Relaxed structures from a DFT study of these cases:
- MoCl5 adsorbed on a full inhibitor layer of butylamine (bound by BuNH2 → C4H10N* + ½ H2; 6.1 per nm²) on bare W(110)
- the reaction [C4H10N]* + MoCl5 → Cl* + [C4H10N]MoCl4 at a full inhibitor layer of butylamine (bound by BuNH2 → C4H10N* + ½ H2; 6.1 per nm²) on bare W(110)
- the reaction MoCl5 → MoCl4* + Cl* at a full inhibitor layer of butylamine (bound by BuNH2 → C4H10N* + ½ H2; 6.1 per nm²) on bare W(110)
- MoCl5 adsorbed on a full inhibitor layer of butylamine (bound by BuNH2 → C4H10N* + ½ H2; 6.1 per nm²), less one molecule per cell, on bare W(110)
- the reaction [C4H10N]* + MoCl5 → Cl* + [C4H10N]MoCl4* at a full inhibitor layer of butylamine (bound by BuNH2 → C4H10N* + ½ H2; 6.1 per nm²), less one molecule per cell, on bare W(110)
- the reaction MoCl5 → MoCl5* (between the inhibitors) at a full inhibitor layer of butylamine (bound by BuNH2 → C4H10N* + ½ H2; 6.1 per nm²), less one molecule per cell, on bare W(110)
- the reaction MoCl5 → MoCl4* + Cl* at a full inhibitor layer of butylamine (bound by BuNH2 → C4H10N* + ½ H2; 6.1 per nm²), less one molecule per cell, on bare W(110)

They can include metastable forms and reference structures, such as a clean host or a free molecule. Learned potentials proposed many of the starting structures, and made any amorphous part.

A slab (C32Cl5H80MoN8W84, net moment 1.8 μB), relaxed in r2SCAN+rVV10 with the first 42 atoms held:
210
Lattice="12.9382 0 0 -5.9863 11.47 0 0 0 30" pbc="T T F"
W 3.862 0.273 6
W 11.586 0.819 6
W 6.373 1.365 6
W 1.159 1.912 6
W 8.883 2.458 6
W 3.669 3.004 6
W -1.545 3.55 6
W 6.179 4.096 6
W 0.965 4.643 6
W 8.69 5.189 6
W 3.476 5.735 6
W -1.738 6.281 6
W 5.986 6.827 6
W 0.772 7.374 6
W 8.497 7.92 6
W 3.283 8.466 6
W -1.931 9.012 6
W 5.793 9.558 6
W 0.579 10.104 6
W -4.635 10.651 6
W 3.09 11.197 6
W 0 0 8.235
W 7.724 0.546 8.235
W 2.51 1.092 8.235
W 10.235 1.639 8.235
W 5.021 2.185 8.235
W -0.193 2.731 8.235
W 7.531 3.277 8.235
W 2.317 3.823 8.235
W 10.042 4.37 8.235
W 4.828 4.916 8.235
W -0.386 5.462 8.235
W 7.338 6.008 8.235
W 2.124 6.554 8.235
W -3.09 7.101 8.235
W 4.635 7.647 8.235
W -0.579 8.193 8.235
W 7.145 8.739 8.235
W 1.931 9.285 8.235
W -3.283 9.832 8.235
W 4.441 10.378 8.235
W -0.772 10.924 8.235
W 0.769 7.369 10.448
W 3.856 0.259 10.46
W 11.587 0.821 10.476
W 6.372 1.37 10.475
W 1.167 1.923 10.461
W 8.886 2.461 10.488
W 3.684 3.027 10.463
W -1.55 3.538 10.464
W 6.183 4.111 10.482
W 0.973 4.638 10.478
W 8.69 5.189 10.48
W 3.483 5.739 10.495
W -1.742 6.272 10.483
W 5.989 6.836 10.501
W 8.495 7.912 10.49
W 3.284 8.467 10.478
W -1.94 9.005 10.49
W 5.788 9.539 10.456
W 0.568 10.103 10.467
W -4.645 10.633 10.47
W 3.097 11.207 10.463
W -0.359 5.436 12.549
W 1.885 9.28 12.544
W 0.029 0.03 12.564
W 2.541 1.057 12.556
W 5.033 2.231 12.591
W 7.635 0.56 12.668
W 10.28 1.601 12.673
W -0.148 2.696 12.715
W 7.593 3.237 12.666
W 2.35 3.857 12.702
W 10.067 4.324 12.686
W 4.866 4.868 12.701
W 7.341 6.066 12.68
W 2.118 6.524 12.686
W -3.069 7.014 12.675
W 4.576 7.768 12.682
W -0.586 8.197 12.685
W 7.118 8.733 12.712
W -3.319 9.887 12.687
W 4.403 10.41 12.68
W -0.81 10.879 12.692
N 6.369 0.077 14.388
N 10.119 0.254 14.393
N 1.132 3.196 14.391
N 8.909 3.602 14.407
N 6.125 5.426 14.398
N 3.222 7.231 14.367
N -1.733 7.503 14.396
N -4.557 9.254 14.387
H 9.185 0.025 14.732
H 5.263 1.84 14.793
H 1.461 2.327 14.812
H 9.14 2.682 14.782
H 6.416 4.532 14.793
H -1.466 6.595 14.776
H -4.246 8.38 14.807
H 3.534 6.401 14.868
H 2.172 8.996 14.875
H 0.647 10.731 14.938
H 0.364 5.01 15.102
H -5.392 11.042 15.094
H 8.644 5.517 15.219
H 5.545 7.287 15.183
H 11.88 0.898 15.322
C 5.921 1.116 15.329
H -2.22 9.362 15.251
C 2.758 8.192 15.381
C 0.821 4.095 15.517
C 5.983 6.35 15.543
C -4.83 10.186 15.494
C 10.988 0.324 15.589
C 9.011 4.54 15.552
C -1.736 8.431 15.553
H 6.768 1.714 15.691
H 10.073 4.687 15.803
H -0.7 8.703 15.804
H 3.615 8.709 15.834
H 5.314 10.778 15.846
H 6.979 6.624 15.909
H -3.889 10.609 15.874
H 3.957 3.065 16.009
H 1.753 4.415 16.002
H 0.96 7.196 15.991
H 4.275 0.003 16.11
H -1.061 3.242 16.051
H 6.358 9.223 16.281
H 4.18 5.468 16.35
H 8.247 0.305 16.497
C 5.143 0.55 16.499
C -0.101 3.457 16.539
H -3.408 7.499 16.53
C 1.895 7.538 16.452
H 10.062 1.984 16.585
H 7.231 3.871 16.572
C 7.342 9.547 16.641
H 2.734 1.965 16.664
C 5.173 5.784 16.699
C 10.298 0.937 16.793
C 8.281 4.08 16.803
H 2.405 6.634 16.803
C -2.394 7.835 16.782
H 0.318 2.492 16.856
C 3.63 2.545 16.915
H 7.856 8.635 16.965
H -0.209 11.286 17.014
H 8.696 3.127 17.144
H 5.636 4.866 17.073
H -1.855 6.924 17.073
C 9.055 0.168 17.228
H 3.309 10.571 17.211
H 1.075 9.332 17.325
H -0.006 0.026 17.448
H -0.633 5.332 17.421
C 4.698 1.622 17.485
H 4.564 7.692 17.482
H 11.012 0.958 17.622
H 3.33 3.297 17.649
H 7.875 6.019 17.639
C 1.613 8.432 17.654
H -2.973 9.707 17.673
H 5.57 2.203 17.81
C -0.298 4.344 17.761
C 5.038 6.774 17.848
C 7.221 10.503 17.82
C 8.389 5.098 17.932
C -2.434 8.8 17.961
H 9.439 5.376 18.063
H 2.564 8.785 18.068
H 6.037 7.076 18.179
H -1.418 9.132 18.196
H 10.682 3.583 18.312
H 0.667 4.501 18.255
H -4.735 10.636 18.279
H 4.318 1.132 18.385
H -0.113 7.33 18.381
H 5.223 9.945 18.476
C 8.543 0.546 18.611
H 8.245 1.595 18.66
H 3.281 5.83 18.71
C -1.286 3.783 18.772
C 0.831 7.729 18.756
C 6.231 10.063 18.887
H 1.686 11.421 18.895
C 4.257 6.208 19.022
H -4.098 7.875 19.002
H 6.796 4.241 19.131
H -0.914 2.85 19.197
C 7.824 4.589 19.247
H 1.396 6.893 19.172
C -3.07 8.191 19.201
H 6.521 9.106 19.326
H 9.317 0.388 19.366
Cl 1.505 1.656 19.4
H 4.779 5.371 19.487
H -2.515 7.309 19.533
H 8.412 3.751 19.63
H -1.439 4.478 19.6
H 0.601 8.412 19.575
H 6.187 10.793 19.696
H 4.086 6.957 19.797
H 7.826 5.367 20.012
H -3.088 8.908 20.021
Cl 5.022 2.952 20.84
Cl -2.18 11.406 20.886
Mo 2.921 2.142 21.125
Cl 2.053 4.35 21.093
Cl 2.214 1.75 23.205

A slab (C32Cl5H80MoN8W84, net moment 0.8 μB), relaxed in r2SCAN+rVV10 with the first 42 atoms held:
210
Lattice="12.9382 0 0 -5.9863 11.47 0 0 0 30" pbc="T T F"
W 3.862 0.273 6
W 11.586 0.819 6
W 6.373 1.365 6
W 1.159 1.912 6
W 8.883 2.458 6
W 3.669 3.004 6
W -1.545 3.55 6
W 6.179 4.096 6
W 0.965 4.643 6
W 8.69 5.189 6
W 3.476 5.735 6
W -1.738 6.281 6
W 5.986 6.827 6
W 0.772 7.374 6
W 8.497 7.92 6
W 3.283 8.466 6
W -1.931 9.012 6
W 5.793 9.558 6
W 0.579 10.104 6
W -4.635 10.651 6
W 3.09 11.197 6
W 0 0 8.235
W 7.724 0.546 8.235
W 2.51 1.092 8.235
W 10.235 1.639 8.235
W 5.021 2.185 8.235
W -0.193 2.731 8.235
W 7.531 3.277 8.235
W 2.317 3.823 8.235
W 10.042 4.37 8.235
W 4.828 4.916 8.235
W -0.386 5.462 8.235
W 7.338 6.008 8.235
W 2.124 6.554 8.235
W -3.09 7.101 8.235
W 4.635 7.647 8.235
W -0.579 8.193 8.235
W 7.145 8.739 8.235
W 1.931 9.285 8.235
W -3.283 9.832 8.235
W 4.441 10.378 8.235
W -0.772 10.924 8.235
W 6.385 1.357 10.437
W -1.544 3.537 10.443
W 5.783 9.539 10.439
W 3.858 0.276 10.469
W 11.591 0.819 10.456
W 1.175 1.941 10.471
W 8.883 2.453 10.481
W 3.661 3.021 10.482
W 6.188 4.105 10.488
W 0.975 4.659 10.477
W 8.691 5.171 10.468
W 3.477 5.734 10.517
W -1.739 6.281 10.462
W 5.985 6.819 10.492
W 0.779 7.405 10.474
W 8.483 7.91 10.468
W 3.279 8.461 10.481
W -1.945 9.009 10.489
W 0.571 10.097 10.487
W -4.638 10.644 10.477
W 3.084 11.197 10.485
W 0.008 0.019 12.537
W -0.356 5.469 12.524
W 5.093 2.177 12.566
W 10.087 4.304 12.628
W -3.066 6.975 12.649
W 4.434 10.358 12.629
W 7.684 0.508 12.664
W 2.463 1.096 12.693
W 10.335 1.581 12.678
W -0.18 2.763 12.651
W 7.637 3.189 12.723
W 4.907 4.886 12.73
W 7.379 6.012 12.661
W 2.14 6.612 12.691
W 4.62 7.744 12.674
W -0.602 8.188 12.67
W 7.129 8.685 12.697
W 1.867 9.366 12.725
W -3.375 9.799 12.681
W -0.942 10.879 12.676
W 2.326 3.862 12.81
N 10.522 0.196 14.337
N 9.177 3.454 14.35
N -1.659 7.174 14.32
N 0.776 3.499 14.382
N 6.354 5.353 14.394
N 3.444 7.101 14.387
N -4.502 8.867 14.434
H -1.423 6.206 14.545
N 1.607 10.699 14.517
H 9.331 2.48 14.637
H 12.567 0.302 14.666
H 8.752 7.923 14.667
H 0.64 10.486 14.715
H 6.585 4.433 14.759
H 3.767 6.239 14.813
H 9.682 0.064 14.873
Mo 4.153 1.693 14.857
Cl 6.549 2.217 14.893
H 1.101 2.671 14.878
Cl 3.593 4.095 14.946
H 2.801 8.927 15.117
Cl -1.399 10.843 15.117
C 11.653 0.057 15.245
Cl 1.957 0.957 15.199
H -0.471 4.963 15.224
H 5.884 7.168 15.342
C 0.496 4.49 15.44
H 8.931 5.228 15.432
H 1.246 5.287 15.42
C 3.303 8.047 15.504
H -2.23 8.75 15.545
H -5.208 10.471 15.534
C 9.371 4.242 15.593
C 6.318 6.201 15.608
C -1.573 7.895 15.6
H 5.747 10.48 15.561
H 10.449 4.402 15.732
H -0.552 8.284 15.73
C -4.621 9.588 15.717
H 4.304 8.372 15.83
H 8.378 0.655 15.893
H 7.356 6.412 15.895
C 2.13 11.06 15.878
H -3.636 9.947 16.029
H 3.036 10.493 16.116
H 11.325 1.959 16.173
C 11.686 0.965 16.464
H 1.477 7.648 16.594
H -0.204 1.098 16.746
H 5.724 4.452 16.733
C 2.557 7.491 16.711
H 6.641 8.672 16.732
H 9.092 2.508 16.836
H 1.052 2.948 16.842
C 0.444 3.858 16.84
C 5.624 5.542 16.802
H 4.549 5.726 16.776
H 2.696 6.409 16.755
H -2.999 6.811 16.783
C -1.943 7.093 16.833
H 0.204 11.379 16.768
H 7.735 3.61 16.875
C 8.828 3.573 16.852
H -1.373 6.159 16.886
C 7.701 8.883 16.914
C 1.122 10.849 17.007
H -0.579 3.543 17.063
H 8.184 7.921 17.115
H 0.865 9.785 17.077
Cl 4.348 1.972 17.34
H 9.862 0.587 17.554
C 10.933 0.43 17.677
H 5.089 10.814 17.734
H 2.036 4.869 17.841
H 0.515 5.741 17.915
H 3.066 9.206 17.894
H -5.465 10.786 17.88
C 0.957 4.741 17.969
C 3.066 8.12 18.004
H -2.158 8.907 17.966
H 10.482 4.095 18.123
C 9.39 4.199 18.122
H 9.203 5.275 18.108
H 4.117 7.836 18.128
C -1.671 7.932 18.078
H -0.598 8.148 18.115
C -5.089 9.791 18.136
H 7.215 5.754 18.232
C 6.148 5.985 18.16
H 7.717 0.99 18.276
H 6.072 7.07 18.256
H -4.024 9.932 18.347
C 1.554 11.383 18.37
H 2.495 10.937 18.707
C 11.389 1.069 18.98
H 11.261 2.152 18.953
H 5.521 0.14 19.108
H 12.448 0.872 19.165
H 5.421 4.225 19.197
H 1.232 8.002 19.161
H 6.065 9.199 19.229
C 0.693 4.127 19.336
C 5.389 5.312 19.296
H 4.335 5.601 19.279
C 2.288 7.74 19.255
H 1.141 3.133 19.405
C 8.803 3.599 19.391
H 7.719 3.723 19.415
H 2.341 6.668 19.448
H -3.188 7.117 19.398
C -2.107 7.279 19.38
C 7.144 9.287 19.387
C 0.473 11.149 19.42
H 9.012 2.53 19.457
H -0.379 4.024 19.524
H -1.624 6.307 19.516
H 0.297 10.081 19.569
H 7.514 8.304 19.685
H 10.821 0.687 19.832
H 1.111 4.739 20.138
H 2.679 8.258 20.134
H -1.852 7.904 20.238
H 7.3 9.969 20.225
H 9.217 4.075 20.283
H 5.794 5.588 20.272
H 6.746 0.106 20.383

A slab (C32Cl5H80MoN8W84, net moment 1.6 μB), relaxed in r2SCAN+rVV10 with the first 42 atoms held:
210
Lattice="12.9382 0 0 -5.9863 11.47 0 0 0 30" pbc="T T F"
W 3.862 0.273 6
W 11.586 0.819 6
W 6.373 1.365 6
W 1.159 1.912 6
W 8.883 2.458 6
W 3.669 3.004 6
W -1.545 3.55 6
W 6.179 4.096 6
W 0.965 4.643 6
W 8.69 5.189 6
W 3.476 5.735 6
W -1.738 6.281 6
W 5.986 6.827 6
W 0.772 7.374 6
W 8.497 7.92 6
W 3.283 8.466 6
W -1.931 9.012 6
W 5.793 9.558 6
W 0.579 10.104 6
W -4.635 10.651 6
W 3.09 11.197 6
W 0 0 8.235
W 7.724 0.546 8.235
W 2.51 1.092 8.235
W 10.235 1.639 8.235
W 5.021 2.185 8.235
W -0.193 2.731 8.235
W 7.531 3.277 8.235
W 2.317 3.823 8.235
W 10.042 4.37 8.235
W 4.828 4.916 8.235
W -0.386 5.462 8.235
W 7.338 6.008 8.235
W 2.124 6.554 8.235
W -3.09 7.101 8.235
W 4.635 7.647 8.235
W -0.579 8.193 8.235
W 7.145 8.739 8.235
W 1.931 9.285 8.235
W -3.283 9.832 8.235
W 4.441 10.378 8.235
W -0.772 10.924 8.235
W 3.878 0.253 10.421
W 1.162 1.939 10.445
W -1.742 6.285 10.449
W -4.638 10.661 10.44
W 11.577 0.822 10.484
W 6.371 1.36 10.461
W 8.877 2.454 10.502
W 3.678 3.005 10.465
W -1.564 3.563 10.468
W 6.203 4.124 10.486
W 0.97 4.646 10.505
W 8.698 5.22 10.535
W 3.467 5.727 10.506
W 5.979 6.814 10.487
W 0.756 7.355 10.463
W 8.481 7.892 10.484
W 3.276 8.44 10.474
W -1.938 8.995 10.474
W 5.785 9.539 10.451
W 0.582 10.108 10.472
W 3.093 11.21 10.475
W 5.094 2.197 12.531
W 1.83 9.162 12.543
W -3.316 9.809 12.514
W 0.058 0.042 12.574
W 2.56 1.063 12.616
W -0.423 5.414 12.618
W 7.023 8.759 12.585
W 10.277 1.601 12.731
W -0.201 2.74 12.663
W 7.629 3.237 12.663
W 10.076 4.398 12.664
W 4.933 4.87 12.675
W 4.559 7.616 12.693
W -0.599 8.216 12.67
W 4.385 10.371 12.675
W -0.739 10.918 12.746
W 7.712 0.542 12.771
W 2.473 3.695 12.758
W 7.317 6.137 12.84
W 2.118 6.504 12.794
W -3.077 7.108 12.861
H 3.48 9.117 13.594
N 9.341 0.22 14.021
H 0.947 4.467 14.311
N 0.905 5.509 14.313
N 6.401 0.082 14.446
N 9.016 3.475 14.408
N 6.129 5.128 14.477
N 3.477 6.986 14.474
N 8.49 7.08 14.501
N -1.475 7.537 14.502
Cl -2.692 11.077 14.534
Cl 6.208 10.282 14.558
Mo 1.276 1.99 14.729
H 9.218 2.532 14.732
H 6.446 4.178 14.679
H -1.221 6.59 14.778
H -4.752 9.142 14.777
Cl 11.789 2.051 14.944
H 3.731 6.098 14.893
H 5.006 1.574 15.016
H 0.689 10.73 14.978
H 8.776 6.331 15.115
Cl 3.121 3.477 15.204
C 5.916 1.09 15.411
H 9.993 5.047 15.44
H 2.153 8.301 15.449
C 8.476 8.279 15.373
H 3.815 8.834 15.411
C 3.298 11.237 15.424
H 6.647 1.899 15.528
H 2.502 10.49 15.508
C 9.148 4.363 15.606
C 3.192 7.959 15.564
H -3.433 8.493 15.637
H -1.746 9.331 15.583
H 8.231 4.94 15.656
C 0.959 5.823 15.742
H 5.421 6.678 15.7
C -1.218 8.39 15.691
H -0.15 8.664 15.71
H 4.224 10.721 15.666
C 6.025 5.781 15.796
H 0.643 6.852 15.901
H 2.001 5.766 16.049
H 7.01 6.138 16.078
H 8.154 1.356 16.304
H 9.892 1.562 16.304
H 0.394 3.825 16.284
C 9.098 0.842 16.459
H 6.609 8.185 16.482
C 0.205 4.845 16.633
H -0.881 4.976 16.565
C 7.682 8.258 16.672
H -1.251 11.269 16.655
C 5.603 0.455 16.76
H 4.499 4.628 16.83
H 6.09 3.92 16.852
C 5.556 4.876 16.929
C 9.32 3.774 17.002
H -2.619 7.441 17.035
C 3.432 7.52 17.009
C -1.574 7.763 17.033
H 7.475 10.367 17.041
H 0.459 11.279 17.042
Cl 1.417 1.355 17.079
H 10.227 3.171 17.079
H 3.38 6.436 17.133
H 8.469 3.133 17.244
H -0.983 6.861 17.194
H 7.96 7.379 17.265
H 4.444 7.812 17.304
C 7.948 9.501 17.506
H -3.919 9.73 17.508
H 4.579 2.168 17.552
H 1.437 7.827 17.723
H 4.666 10.231 17.738
H 8.678 5.661 17.832
H 2.434 9.259 17.764
C 9.199 0.381 17.911
C 5.343 1.454 17.875
H 11.373 0.351 17.961
H -2.554 5.358 18.001
C 2.444 8.183 17.958
H 6.259 2.029 18.059
H 1.76 4.628 18.068
C 0.704 4.926 18.073
C 9.406 4.876 18.053
H -1.961 9.601 18.087
C -1.34 8.709 18.204
H -0.304 9.065 18.19
H 2.38 11.185 18.162
C 5.799 5.474 18.316
H 5.427 6.499 18.349
C 4.542 11.188 18.251
H 0.681 5.964 18.424
H 9.066 1.263 18.547
H 6.871 5.548 18.507
H -0.112 3.015 18.673
C 7.455 9.349 18.938
H 3.919 0.292 19.009
C -0.066 4.042 19.042
H 6.393 9.089 18.962
C 4.886 0.778 19.16
H -1.083 4.408 19.182
H 4.069 4.55 19.249
H 4.622 10.994 19.322
C 5.142 4.67 19.43
C 2.761 7.923 19.422
H 5.603 0.018 19.485
H 5.57 3.67 19.505
H 8.155 3.926 19.547
C 9.164 4.337 19.457
C -1.642 8.047 19.542
H 7.996 8.555 19.461
H -5.355 10.276 19.5
H 2.767 6.851 19.637
H -2.677 7.694 19.573
H 9.867 3.536 19.696
H -0.995 7.182 19.71
H 3.746 8.319 19.685
H 4.768 1.498 19.971
H 0.414 4.023 20.023
H 2.027 8.392 20.081
H 9.278 5.117 20.213
H 5.266 5.16 20.398
H -1.502 8.74 20.374

A slab (C32Cl5H80MoN8W84, net moment 1.5 μB), relaxed in r2SCAN+rVV10 with the first 42 atoms held:
210
Lattice="12.9382 0 0 -5.9863 11.47 0 0 0 30" pbc="T T F"
W 3.862 0.273 6
W 11.586 0.819 6
W 6.373 1.365 6
W 1.159 1.912 6
W 8.883 2.458 6
W 3.669 3.004 6
W -1.545 3.55 6
W 6.179 4.096 6
W 0.965 4.643 6
W 8.69 5.189 6
W 3.476 5.735 6
W -1.738 6.281 6
W 5.986 6.827 6
W 0.772 7.374 6
W 8.497 7.92 6
W 3.283 8.466 6
W -1.931 9.012 6
W 5.793 9.558 6
W 0.579 10.104 6
W -4.635 10.651 6
W 3.09 11.197 6
W 0 0 8.235
W 7.724 0.546 8.235
W 2.51 1.092 8.235
W 10.235 1.639 8.235
W 5.021 2.185 8.235
W -0.193 2.731 8.235
W 7.531 3.277 8.235
W 2.317 3.823 8.235
W 10.042 4.37 8.235
W 4.828 4.916 8.235
W -0.386 5.462 8.235
W 7.338 6.008 8.235
W 2.124 6.554 8.235
W -3.09 7.101 8.235
W 4.635 7.647 8.235
W -0.579 8.193 8.235
W 7.145 8.739 8.235
W 1.931 9.285 8.235
W -3.283 9.832 8.235
W 4.441 10.378 8.235
W -0.772 10.924 8.235
W 3.883 0.251 10.407
W 6.373 1.372 10.443
W 1.165 1.927 10.444
W -4.631 10.658 10.439
W 11.576 0.824 10.484
W 8.877 2.455 10.503
W 3.673 3.004 10.469
W -1.564 3.564 10.467
W 6.198 4.124 10.487
W 0.97 4.638 10.513
W 8.694 5.225 10.532
W 3.465 5.718 10.514
W -1.744 6.289 10.452
W 5.975 6.817 10.489
W 0.761 7.345 10.464
W 8.48 7.906 10.504
W 3.273 8.438 10.481
W -1.942 8.987 10.467
W 5.787 9.541 10.454
W 0.582 10.101 10.467
W 3.094 11.208 10.478
W 5.09 2.174 12.534
W 1.846 9.15 12.547
W 0.029 0.045 12.576
W 2.582 1.048 12.595
W -0.424 5.416 12.624
W 7.046 8.763 12.58
W -3.291 9.872 12.564
W -0.722 10.899 12.632
W 7.712 0.546 12.749
W 10.254 1.608 12.719
W -0.208 2.724 12.67
W 7.618 3.239 12.662
W 10.063 4.411 12.651
W 4.914 4.853 12.674
W 4.569 7.614 12.697
W -0.602 8.22 12.663
W 4.397 10.375 12.686
W 2.449 3.664 12.784
W 7.31 6.116 12.843
W 2.109 6.487 12.813
W -3.093 7.127 12.851
H 3.499 9.104 13.594
N 9.319 0.219 14.019
N 6.303 0.049 14.39
N 8.996 3.474 14.397
H 0.938 4.534 14.435
N 0.823 5.551 14.365
N 6.116 5.107 14.468
N 3.478 6.973 14.475
N 8.461 7.066 14.49
N -1.537 7.587 14.47
Cl 6.131 10.507 14.646
Mo 1.22 1.784 14.749
H 9.216 2.536 14.722
H 6.425 4.153 14.671
H 7.891 9.08 14.679
H -1.273 6.656 14.788
Cl -3.241 11.274 14.818
H 3.725 6.084 14.9
H 0.595 10.696 14.921
H 4.922 1.553 14.958
Cl -1.121 2.418 14.98
H 8.803 6.368 15.134
Cl 2.958 3.501 15.249
C 8.334 8.295 15.296
C 5.834 1.065 15.355
H 10.005 5.018 15.445
H 2.192 8.331 15.44
H 3.868 8.822 15.39
C 3.22 11.238 15.419
H 6.577 1.862 15.473
H -3.606 8.677 15.484
H -1.884 9.419 15.461
H 2.369 10.552 15.496
C 9.129 4.367 15.591
H 8.235 4.977 15.6
C 3.224 7.965 15.557
C -1.355 8.485 15.636
H 5.434 6.669 15.683
H -0.291 8.77 15.704
H 4.098 10.654 15.683
C 6.005 5.752 15.788
C 0.878 5.963 15.774
H 0.526 6.988 15.875
H 1.925 5.962 16.064
H 6.995 6.073 16.097
H 8.189 1.453 16.24
H 9.946 1.523 16.262
C 9.091 0.874 16.43
H 0.494 3.984 16.506
H 6.526 8.173 16.485
H -0.904 5.021 16.617
C 7.605 8.254 16.634
H -1.326 11.236 16.582
C 5.514 0.435 16.702
C 0.186 5.006 16.736
H 5.955 3.873 16.808
H 4.41 4.67 16.788
C 5.478 4.856 16.9
C 9.233 3.789 16.998
C 3.456 7.546 17.009
H -2.823 7.61 16.956
C -1.759 7.858 16.963
H 7.472 10.373 17.023
H 0.379 11.276 17
H 10.1 3.138 17.109
H -1.235 6.91 17.085
Cl 1.151 1.449 17.187
H 8.341 3.199 17.228
H 3.363 6.468 17.156
H 7.913 7.368 17.2
H 4.478 7.806 17.296
H 4.457 2.143 17.464
C 7.888 9.48 17.49
H -3.972 9.66 17.542
H 1.475 7.959 17.704
H 2.538 9.342 17.721
C 5.221 1.437 17.807
H 8.639 5.691 17.839
H 4.625 10.315 17.758
C 9.137 0.446 17.893
C 2.496 8.273 17.939
H 11.304 0.435 18.046
H 6.129 2.021 18.005
C 9.362 4.896 18.04
H -2.593 5.363 17.957
H -1.959 9.703 18.053
H 2.305 11.26 18.128
H 1.692 5.195 18.23
C 0.6 5.287 18.178
C -1.458 8.739 18.168
H -0.386 8.964 18.2
C 5.749 5.418 18.297
H 5.466 6.471 18.336
C 4.467 11.258 18.286
H 0.374 6.325 18.447
H 8.988 1.34 18.508
H 6.822 5.398 18.498
H 3.773 0.295 18.931
H 0.178 3.305 18.929
H 6.251 9.134 18.87
C 7.326 9.326 18.896
C 4.744 0.77 19.089
C -0.028 4.344 19.192
H -1.11 4.475 19.232
H 3.939 4.629 19.2
H 5.45 0.006 19.427
C 5.015 4.661 19.394
C 2.792 8.035 19.411
H 7.791 8.487 19.422
H 4.5 11.041 19.355
H 5.36 3.628 19.464
C 9.158 4.365 19.452
H -2.967 7.879 19.457
C -1.896 8.093 19.475
H 7.487 10.23 19.486
H 8.149 3.961 19.577
H -1.374 7.148 19.648
H 9.861 3.559 19.672
H 2.731 6.971 19.657
H 3.798 8.377 19.668
H 4.623 1.495 19.896
H 2.085 8.566 20.052
H 0.361 4.529 20.196
H 9.302 5.147 20.2
H -1.702 8.745 20.329
H 5.166 5.13 20.369
